Relaxed surfaces of InAl4As5 (I-4)

Miller indices refer to the conventional cell with roughly a = 9.1 Å, c = 5.7 Å. A slab's termination, or an adsorbate's site, needn't be the most stable one. Unless it was free, the lattice is the bulk crystal's, which may come from another functional.

A (120) slab (24 Al, 30 As and 6 In atoms), relaxed in r2SCAN+rVV10:
60
Lattice="5.7455 0 0 0 20.2906 0 0 0 24.6874" pbc="T T F"
As 4.237 0.046 6.912
As 4.463 12.028 7.018
As 4.497 16.363 7.029
As 4.369 4.063 7.107
As 4.331 8.087 7.113
Al 3.187 2.057 7.738
In 3.197 14.203 7.679
Al 3.213 18.296 7.702
Al 3.193 6.066 7.788
Al 3.205 10.11 7.778
In 5.619 0.007 9.18
Al 5.635 4.061 9.209
As 1.257 6.098 9.227
Al 5.642 8.138 9.186
Al 5.626 12.128 9.186
Al 5.632 16.248 9.208
As 1.339 10.135 9.332
As 1.415 18.173 9.318
As 1.402 2.132 9.361
As 1.224 14.189 9.386
As 4.136 12.186 11.175
As 4.321 3.954 11.309
As 4.332 8.217 11.29
Al 2.79 10.134 11.346
Al 2.766 14.234 11.324
As 4.223 16.234 11.267
Al 2.775 2.037 11.415
In 2.787 6.088 11.391
Al 2.772 18.237 11.379
As 4.134 20.283 11.385
Al 5.645 0.024 13.308
Al 5.663 8.127 13.342
In 5.66 12.174 13.297
Al 5.648 16.225 13.273
As 1.261 18.269 13.302
As 1.351 2.027 13.421
Al 5.639 4.028 13.363
As 1.46 10.045 13.397
As 1.449 14.308 13.379
As 1.263 6.075 13.512
As 4.097 4.073 15.302
As 4.274 16.129 15.326
As 4.288 0.088 15.37
As 4.212 8.127 15.355
Al 2.759 2.014 15.48
Al 2.754 6.133 15.502
Al 2.769 10.123 15.501
As 4.13 12.163 15.46
Al 2.762 14.201 15.479
In 2.746 18.255 15.507
Al 0.332 8.151 16.91
Al 0.32 12.196 16.899
Al 0.314 16.205 16.949
In 0.324 4.058 17.009
Al 0.34 20.256 16.986
As 1.458 10.175 17.575
As 1.496 14.199 17.58
As 1.625 1.899 17.659
As 1.59 6.234 17.67
As 1.364 18.216 17.775

A (312) slab (24 Al, 30 As and 6 In atoms), relaxed in r2SCAN+rVV10 with the first 20 atoms held:
60
Lattice="7.0302 0 0 2.3346 16.5734 0 0 0 24.7234" pbc="T T F"
As 5.913 4.174 11.23
Al 1.184 3.342 11.344
As 3.527 7.324 11.342
Al 8.173 13.267 11.33
Al 5.877 6.622 11.369
In 3.508 9.946 11.352
As 8.066 10.82 11.372
As 5.85 14.089 11.352
Al 5.83 16.554 11.363
As 1.222 0.892 11.463
As 2.392 14.12 13.261
As 4.701 0.696 13.372
In 4.682 3.318 13.382
As 2.21 4.193 13.402
Al 2.316 6.64 13.361
As 7.024 7.462 13.382
Al 7.004 9.926 13.393
Al 4.693 13.287 13.374
Al 2.355 16.568 13.399
As 4.731 10.838 13.493
As 1.154 0.784 6.938
As 5.762 3.887 7.057
As 3.229 7.421 7.095
As 8.049 10.694 7.121
As 5.753 14.03 7.139
Al 0.896 3.046 7.747
In 5.534 6.393 7.703
Al 5.535 16.361 7.741
Al 3.136 9.74 7.763
Al 7.848 13.005 7.78
In 0.054 0.032 9.236
Al 4.708 3.338 9.218
As 4.753 10.817 9.194
As 2.373 4.165 9.326
Al 2.353 6.647 9.262
Al 7.061 9.984 9.257
Al 4.747 13.276 9.257
As 2.387 13.984 9.325
As 4.604 0.888 9.366
As 7.1 7.536 9.441
As 3.584 7.519 15.289
As 1.204 0.846 15.391
As 8.227 10.668 15.403
As 5.753 14.159 15.408
Al 3.542 0.033 15.466
Al 1.198 3.311 15.498
As 5.941 4.224 15.531
Al 5.888 6.694 15.478
Al 3.557 9.973 15.5
In 8.229 13.293 15.491
Al 4.393 3.046 16.956
In 2.011 6.397 17.036
Al 6.634 9.728 16.965
Al 4.311 13.062 17.004
Al 9.08 16.348 16.973
As 4.604 0.723 17.57
As 4.535 10.731 17.628
As 2.245 3.885 17.652
As 6.74 7.43 17.673
As 2.272 14.083 17.79

A (130) slab (32 Al, 40 As and 8 In atoms), relaxed in r2SCAN+rVV10:
80
Lattice="5.7455 0 0 0 28.6952 0 0 0 25.8181" pbc="T T F"
As 1.242 2.297 7.611
As 4.589 16.842 7.618
As 0.606 26.577 7.702
As 1.437 6.339 7.901
As 4.718 20.787 8.005
Al 0.032 0.251 8.196
Al 3.802 14.613 8.326
Al 0.17 4.329 8.441
As 1.458 10.879 8.511
Al 3.445 18.751 8.518
In 0.284 8.56 8.749
In 3.452 22.864 8.892
Al 5.64 12.756 9.121
As 4.519 25.369 9.052
As 1.552 14.616 9.346
Al 2.51 26.838 9.362
As 3.811 0.225 9.546
Al 0.217 16.663 9.63
Al 2.537 2.282 9.704
As 4.047 4.219 9.993
Al 2.662 6.264 10.036
As 1.58 18.67 10.074
Al 0.113 20.671 10.206
As 3.994 8.338 10.406
Al 2.687 10.463 10.63
As 1.42 22.764 10.633
As 4.367 12.209 11.179
Al 5.712 24.746 11.154
As 1.403 26.634 11.504
In 2.95 14.366 11.567
As 4.597 16.45 11.733
In 5.441 28.644 11.666
As 1.236 2.086 11.794
Al 5.473 4.01 12.012
As 1.138 6.041 11.992
Al 3.043 18.345 12.052
As 4.313 20.457 12.153
Al 5.584 8.103 12.306
Al 2.862 22.429 12.641
As 1.37 10.036 12.721
As 4.243 24.398 13.097
Al 5.735 12.005 13.177
Al 2.711 26.331 13.512
As 1.44 13.977 13.665
Al 2.6 1.73 13.806
Al 0.171 16.089 13.766
As 4.011 28.394 13.826
As 4.109 3.653 14.024
As 1.725 17.984 14.085
In 2.569 5.79 14.152
As 4.276 7.8 14.314
In 0.078 20.068 14.251
As 1.495 22.225 14.639
Al 2.839 9.688 14.665
As 4.293 11.67 15.185
Al 5.56 23.971 15.188
As 1.121 26.096 15.412
Al 2.986 13.763 15.612
As 4.453 15.764 15.744
As 1.175 1.52 15.825
Al 5.534 28.17 15.782
Al 5.409 3.457 16.114
Al 3.09 17.771 16.188
As 0.938 5.514 16.272
Al 5.382 7.596 16.456
As 4.424 19.818 16.472
Al 2.767 21.679 16.697
As 1.647 9.065 16.766
In 0.58 11.57 16.926
In 3.157 25.874 17.069
Al 0.572 15.683 17.3
As 4.33 23.555 17.308
Al 3.042 1.41 17.377
Al 0.929 19.821 17.492
Al 2.905 5.488 17.622
As 1.846 13.647 17.813
As 4.31 28.095 17.918
As 3.479 7.857 18.116
As 4.115 3.442 18.207
As 1.716 17.592 18.2

A (211) slab (16 Al, 20 As and 4 In atoms), relaxed in r2SCAN+rVV10 with the first 14 atoms held:
40
Lattice="7.0302 0 0 3.5085 10.151 0 0 0 27.3208" pbc="T T F"
As 2.341 4.06 11.657
Al 4.664 3.25 11.801
As 4.558 0.86 12.331
In 0 0 12.486
As 3.527 7.58 13
Al 5.877 6.897 13.168
As 5.913 4.472 13.521
Al 8.214 3.679 13.799
As 1.222 1.303 14.405
Al 3.496 0.389 14.49
As 7.024 8.123 14.972
Al 9.347 7.313 15.116
As 2.21 4.924 15.645
In 4.682 4.063 15.8
As 2.187 3.168 7.568
Al 8.817 5.51 8.021
As 7.992 10.038 8.158
Al 4.303 2.298 8.388
In 6.238 6.106 8.931
As 3.572 6.938 8.914
Al 10.137 9.341 8.946
As 5.865 3.566 9.688
Al 1.183 2.813 9.805
As 1.26 0.391 10.196
Al 7.093 9.733 10.457
As 7.12 7.373 11.091
Al 2.4 6.481 11.165
As 4.635 1.494 16.278
Al 6.995 0.866 16.508
As 3.582 8.563 16.839
Al 5.922 7.88 17.189
As 6.012 5.463 17.635
Al 8.207 4.363 17.859
As 0.789 2.019 18.504
Al 4.11 0.914 18.587
In 9.147 7.616 18.82
Al 4.6 4.35 19.211
As 6.87 8.863 19.241
As 2.415 5.231 19.832
As 5.71 2.253 19.93
